Relaxed structures from a DFT study of NO adsorbed on amorphous InGaZnO4 with 6.9 OH per nm²

They can include metastable forms and reference structures, such as a clean host or a free molecule. Learned potentials proposed many of the starting structures, and made any amorphous part.

A slab (Ga12H14In12NO56Zn12, net moment 1 μB), relaxed in r2SCAN+rVV10 with the first 49 atoms held:
107
Lattice="10.829 0 0 0.3179 10.7511 0 0 0 29" pbc="T T F"
H 6.159 1.301 5.038
H 9.985 6.903 5
O 6.706 1.677 5.732
H 1.831 8.44 5.737
O 10.09 6.826 5.95
H 6.772 5.285 6.134
O 8.868 9.608 6.05
O 2.513 8.651 6.381
H 3.297 10.146 6.561
Zn 3.717 7.121 6.902
Zn 6.086 3.032 7.03
O 6.423 4.947 6.963
O 2.601 5.678 7.016
In 7.698 0.346 7.124
Zn 0.766 6.134 7.088
Ga 9.493 8.29 7.071
O 3.888 10.652 7.162
O 5.386 7.717 7.442
O 4.489 2.702 8.114
O 0.259 7.92 8.051
O 1.716 3.176 8.243
Zn 1.709 9.127 8.236
Ga 4.83 9.322 8.173
O 7.258 2.042 8.269
In 2.622 1.39 8.402
H 9.552 5.044 8.396
O 10.501 5.272 8.447
O 8.415 7.617 8.45
O 6.345 10.305 8.376
In 3.377 4.463 8.578
In 6.727 6.307 8.645
O 9.246 10.389 8.787
O 0.994 0.127 8.881
O 3.435 8.629 9.243
In 5.629 1.426 9.6
O 8.09 4.944 9.619
O 4.987 5.459 9.582
Ga 10.218 0.599 9.681
O 9.913 2.411 9.734
Zn 8.079 2.971 9.749
In 10.23 7.105 9.838
In 7.68 9.351 9.783
In 0.573 3.853 9.89
O 3.678 0.929 10.12
O 2.184 5.177 10.183
Zn 4.381 7.154 10.381
O 6.287 7.765 10.385
O 6.467 2.804 10.964
Zn 2.419 8.977 10.968
O 0.568 8.503 10.88
O 6.586 0.078 10.971
O 1.541 2.365 11.116
O 10.4 5.537 11.212
Zn 5.671 4.572 11.291
Ga 8.677 4.978 11.434
O 8.769 8.318 11.433
O 9.96 0.344 11.519
Ga 2.897 1.2 11.866
O 3.3 7.314 11.906
Ga 7.122 7.543 12.09
Ga 10.275 9.336 12.074
O 8.911 3.303 12.2
O 7.182 5.714 12.211
In 2.293 5.427 12.273
O 3.052 10.111 12.321
In 10.751 2.177 12.437
In 6.521 1.251 12.602
O 4.248 4.597 12.652
O 4.443 1.667 12.89
Zn 4.101 8.62 13.141
O 6.003 8.501 13.18
O 1.626 1.334 13.446
O 0.953 4.061 13.529
Ga 4.739 3.256 13.791
O 1.324 6.583 13.826
O 10.807 9.622 13.815
O 6.604 2.917 14.018
Ga 8.4 3.342 14.003
O 7.421 0.026 14.065
Zn 1.887 10.296 14.175
H 1.859 7.28 14.266
O 9.742 2.099 14.439
O 8.378 7.886 14.406
O 9.108 4.908 14.587
Ga 7.044 9.158 14.562
Zn 9.222 0.301 14.726
O 2.894 8.685 14.712
Ga 0.207 5.347 14.753
N 5.241 5.752 14.924
In 1.481 2.55 15.09
Zn 10.286 8.407 15.208
O 3.596 3.144 15.281
O 4.324 6.129 15.513
Ga 8.484 6.387 15.502
H 3.334 8.707 15.568
H 3.647 3.913 15.86
O 10.307 6.678 15.94
O 1.395 0.661 16.006
O 6.158 9.004 16.142
O 0.967 4.275 16.188
O 9.941 10.016 16.337
H 0.62 0.409 16.527
H 5.996 9.842 16.581
O 7.127 6.18 16.651
H 6.703 7.044 16.772
H 0.497 4.329 17.025
H 9.28 9.931 17.029

A slab (Ga12H14In12NO56Zn12, net moment 1 μB), relaxed in r2SCAN+rVV10 with the first 49 atoms held:
107
Lattice="10.829 0 0 0.3179 10.7511 0 0 0 29" pbc="T T F"
H 6.159 1.301 5.038
H 9.985 6.903 5
O 6.706 1.677 5.732
H 1.831 8.44 5.737
O 10.09 6.826 5.95
H 6.772 5.285 6.134
O 8.868 9.608 6.05
O 2.513 8.651 6.381
H 3.297 10.146 6.561
Zn 3.717 7.121 6.902
Zn 6.086 3.032 7.03
O 6.423 4.947 6.963
O 2.601 5.678 7.016
In 7.698 0.346 7.124
Zn 0.766 6.134 7.088
Ga 9.493 8.29 7.071
O 3.888 10.652 7.162
O 5.386 7.717 7.442
O 4.489 2.702 8.114
O 0.259 7.92 8.051
O 1.716 3.176 8.243
Zn 1.709 9.127 8.236
Ga 4.83 9.322 8.173
O 7.258 2.042 8.269
In 2.622 1.39 8.402
H 9.552 5.044 8.396
O 10.501 5.272 8.447
O 8.415 7.617 8.45
O 6.345 10.305 8.376
In 3.377 4.463 8.578
In 6.727 6.307 8.645
O 9.246 10.389 8.787
O 0.994 0.127 8.881
O 3.435 8.629 9.243
In 5.629 1.426 9.6
O 8.09 4.944 9.619
O 4.987 5.459 9.582
Ga 10.218 0.599 9.681
O 9.913 2.411 9.734
Zn 8.079 2.971 9.749
In 10.23 7.105 9.838
In 7.68 9.351 9.783
In 0.573 3.853 9.89
O 3.678 0.929 10.12
O 2.184 5.177 10.183
Zn 4.381 7.154 10.381
O 6.287 7.765 10.385
O 6.467 2.804 10.964
Zn 2.419 8.977 10.968
O 0.567 8.492 10.913
O 6.555 0.058 10.999
O 1.573 2.373 11.137
Zn 5.368 4.347 11.147
O 10.426 5.531 11.216
Ga 8.698 4.981 11.434
O 9.985 0.346 11.539
O 8.761 8.386 11.471
Ga 2.915 1.183 11.882
O 3.285 7.296 11.91
Ga 7.101 7.683 12.037
Ga 10.296 9.344 12.109
O 8.931 3.331 12.248
In 2.251 5.441 12.267
O 3.082 10.09 12.334
In 10.781 2.164 12.437
In 6.505 1.232 12.634
O 7.508 5.939 12.552
O 4.238 4.614 12.66
O 4.448 1.724 12.916
Zn 4.061 8.572 13.182
O 5.983 8.421 13.264
O 1.616 1.266 13.463
O 0.98 4.003 13.53
Ga 4.799 3.321 13.831
O 1.143 6.573 13.81
O 10.724 9.534 13.9
O 6.655 2.917 14.025
Ga 8.467 3.283 14.056
O 7.726 10.738 14.103
Zn 1.843 10.225 14.204
H 1.676 7.239 14.297
O 9.793 2.073 14.479
Ga 7.682 6.121 14.47
Zn 9.218 0.287 14.742
O 9.098 4.931 14.704
Ga 0.18 5.228 14.723
O 2.846 8.608 14.744
Ga 6.905 9.209 14.669
O 8.198 7.847 14.818
In 1.563 2.489 15.102
O 6.146 5.539 15.236
O 3.647 3.188 15.312
Zn 10.005 8.412 15.361
H 5.683 6.284 15.636
H 3.354 8.745 15.554
H 3.734 3.924 15.929
O 1.452 0.608 16.035
O 5.68 9.244 16.002
O 10.665 6.723 16.104
O 0.9 4.187 16.182
H 5.604 10.1 16.432
O 9.889 10.066 16.414
H 0.678 0.391 16.573
H 0.4 4.217 17.005
H 9.257 10.043 17.137
N 10.175 6.35 17.329
O 9.594 7.22 17.887

A slab (Ga12H14In12NO56Zn12, net moment 1 μB), relaxed in r2SCAN+rVV10 with the first 49 atoms held:
107
Lattice="10.829 0 0 0.3179 10.7511 0 0 0 29" pbc="T T F"
H 6.159 1.301 5.038
H 9.985 6.903 5
O 6.706 1.677 5.732
H 1.831 8.44 5.737
O 10.09 6.826 5.95
H 6.772 5.285 6.134
O 8.868 9.608 6.05
O 2.513 8.651 6.381
H 3.297 10.146 6.561
Zn 3.717 7.121 6.902
Zn 6.086 3.032 7.03
O 6.423 4.947 6.963
O 2.601 5.678 7.016
In 7.698 0.346 7.124
Zn 0.766 6.134 7.088
Ga 9.493 8.29 7.071
O 3.888 10.652 7.162
O 5.386 7.717 7.442
O 4.489 2.702 8.114
O 0.259 7.92 8.051
O 1.716 3.176 8.243
Zn 1.709 9.127 8.236
Ga 4.83 9.322 8.173
O 7.258 2.042 8.269
In 2.622 1.39 8.402
H 9.552 5.044 8.396
O 10.501 5.272 8.447
O 8.415 7.617 8.45
O 6.345 10.305 8.376
In 3.377 4.463 8.578
In 6.727 6.307 8.645
O 9.246 10.389 8.787
O 0.994 0.127 8.881
O 3.435 8.629 9.243
In 5.629 1.426 9.6
O 8.09 4.944 9.619
O 4.987 5.459 9.582
Ga 10.218 0.599 9.681
O 9.913 2.411 9.734
Zn 8.079 2.971 9.749
In 10.23 7.105 9.838
In 7.68 9.351 9.783
In 0.573 3.853 9.89
O 3.678 0.929 10.12
O 2.184 5.177 10.183
Zn 4.381 7.154 10.381
O 6.287 7.765 10.385
O 6.467 2.804 10.964
Zn 2.419 8.977 10.968
O 0.562 8.511 10.911
O 6.537 0.055 10.987
O 10.419 5.535 11.231
O 1.567 2.384 11.284
Zn 5.668 4.59 11.272
Ga 8.686 4.972 11.43
O 8.745 8.334 11.448
O 9.999 0.381 11.547
Ga 2.954 1.23 11.832
O 3.276 7.343 11.919
Ga 10.226 9.369 12.034
Ga 7.111 7.523 12.094
O 8.934 3.306 12.23
O 7.18 5.694 12.225
In 2.247 5.461 12.265
O 3.016 10.16 12.329
In 6.54 1.283 12.58
In 10.772 2.19 12.572
O 4.234 4.647 12.649
O 4.427 1.679 12.921
Zn 4.095 8.61 13.142
O 5.976 8.458 13.251
O 1 4.118 13.604
Ga 4.768 3.305 13.742
O 1.546 1.312 13.79
O 1.143 6.72 13.812
O 10.754 9.653 13.825
O 7.47 0.016 13.982
O 6.594 2.936 14.027
Ga 8.38 3.358 14.018
Zn 1.848 10.195 13.952
H 1.791 7.276 14.295
O 8.372 7.806 14.303
O 9.69 2.128 14.517
Ga 7.121 9.155 14.5
O 9.11 4.909 14.622
Zn 9.239 0.325 14.697
O 2.866 8.711 14.737
Ga 0.165 5.379 14.804
Zn 10.299 8.219 14.926
In 1.688 2.771 15.175
O 3.78 3.261 15.345
Ga 8.408 6.366 15.51
H 3.228 8.783 15.625
H 3.953 3.995 15.946
O 10.215 6.707 16.001
O 1.1 4.501 16.235
O 6.8 9.179 16.322
O 9.416 9.825 16.357
O 6.965 6.113 16.522
H 8.489 9.618 16.649
H 6.253 9.917 16.61
N 0.557 0.645 16.773
H 6.615 6.978 16.773
O 1.425 1.572 16.98
H 0.672 4.529 17.097
H 10.026 10.082 17.107
O 0.174 0.076 17.791

A slab (Ga12H14In12NO56Zn12, net moment 1 μB), relaxed in r2SCAN+rVV10 with the first 49 atoms held:
107
Lattice="10.829 0 0 0.3179 10.7511 0 0 0 29" pbc="T T F"
H 6.159 1.301 5.038
H 9.985 6.903 5
O 6.706 1.677 5.732
H 1.831 8.44 5.737
O 10.09 6.826 5.95
H 6.772 5.285 6.134
O 8.868 9.608 6.05
O 2.513 8.651 6.381
H 3.297 10.146 6.561
Zn 3.717 7.121 6.902
Zn 6.086 3.032 7.03
O 6.423 4.947 6.963
O 2.601 5.678 7.016
In 7.698 0.346 7.124
Zn 0.766 6.134 7.088
Ga 9.493 8.29 7.071
O 3.888 10.652 7.162
O 5.386 7.717 7.442
O 4.489 2.702 8.114
O 0.259 7.92 8.051
O 1.716 3.176 8.243
Zn 1.709 9.127 8.236
Ga 4.83 9.322 8.173
O 7.258 2.042 8.269
In 2.622 1.39 8.402
H 9.552 5.044 8.396
O 10.501 5.272 8.447
O 8.415 7.617 8.45
O 6.345 10.305 8.376
In 3.377 4.463 8.578
In 6.727 6.307 8.645
O 9.246 10.389 8.787
O 0.994 0.127 8.881
O 3.435 8.629 9.243
In 5.629 1.426 9.6
O 8.09 4.944 9.619
O 4.987 5.459 9.582
Ga 10.218 0.599 9.681
O 9.913 2.411 9.734
Zn 8.079 2.971 9.749
In 10.23 7.105 9.838
In 7.68 9.351 9.783
In 0.573 3.853 9.89
O 3.678 0.929 10.12
O 2.184 5.177 10.183
Zn 4.381 7.154 10.381
O 6.287 7.765 10.385
O 6.467 2.804 10.964
Zn 2.419 8.977 10.968
O 0.566 8.505 10.88
O 6.588 0.077 10.97
O 1.538 2.361 11.116
O 10.4 5.538 11.212
Zn 5.674 4.576 11.293
Ga 8.678 4.979 11.434
O 8.769 8.32 11.435
O 9.96 0.345 11.521
Ga 2.892 1.192 11.861
O 3.299 7.317 11.904
Ga 7.121 7.545 12.087
Ga 10.277 9.338 12.077
O 8.909 3.302 12.196
O 7.183 5.716 12.215
In 2.305 5.429 12.277
O 3.044 10.109 12.324
In 10.752 2.179 12.444
In 6.532 1.254 12.599
O 4.257 4.601 12.658
O 4.446 1.645 12.877
O 5.997 8.486 13.184
Zn 4.094 8.614 13.152
O 1.634 1.344 13.451
O 0.958 4.065 13.53
Ga 4.727 3.235 13.761
O 1.325 6.586 13.828
O 10.806 9.626 13.819
O 6.595 2.934 14.011
Ga 8.395 3.348 13.999
O 7.414 0.033 14.072
Zn 1.884 10.306 14.178
H 1.849 7.292 14.264
O 9.732 2.103 14.436
O 8.378 7.908 14.419
O 9.109 4.917 14.571
Ga 7.03 9.165 14.561
Zn 9.219 0.305 14.728
Ga 0.2 5.353 14.748
O 2.89 8.699 14.723
In 1.507 2.567 15.093
Zn 10.277 8.414 15.218
O 3.626 3.154 15.275
Ga 8.469 6.389 15.494
H 3.333 8.749 15.578
H 3.708 3.933 15.839
O 10.296 6.679 15.939
O 1.406 0.683 16.011
O 3.965 6.066 15.972
O 6.091 9.014 16.112
O 0.982 4.295 16.186
O 9.952 10.03 16.343
H 0.63 0.436 16.532
O 7.069 6.161 16.575
H 5.96 9.847 16.573
H 6.646 7.024 16.696
N 3.759 6.724 16.889
H 0.511 4.343 17.023
H 9.303 9.953 17.047
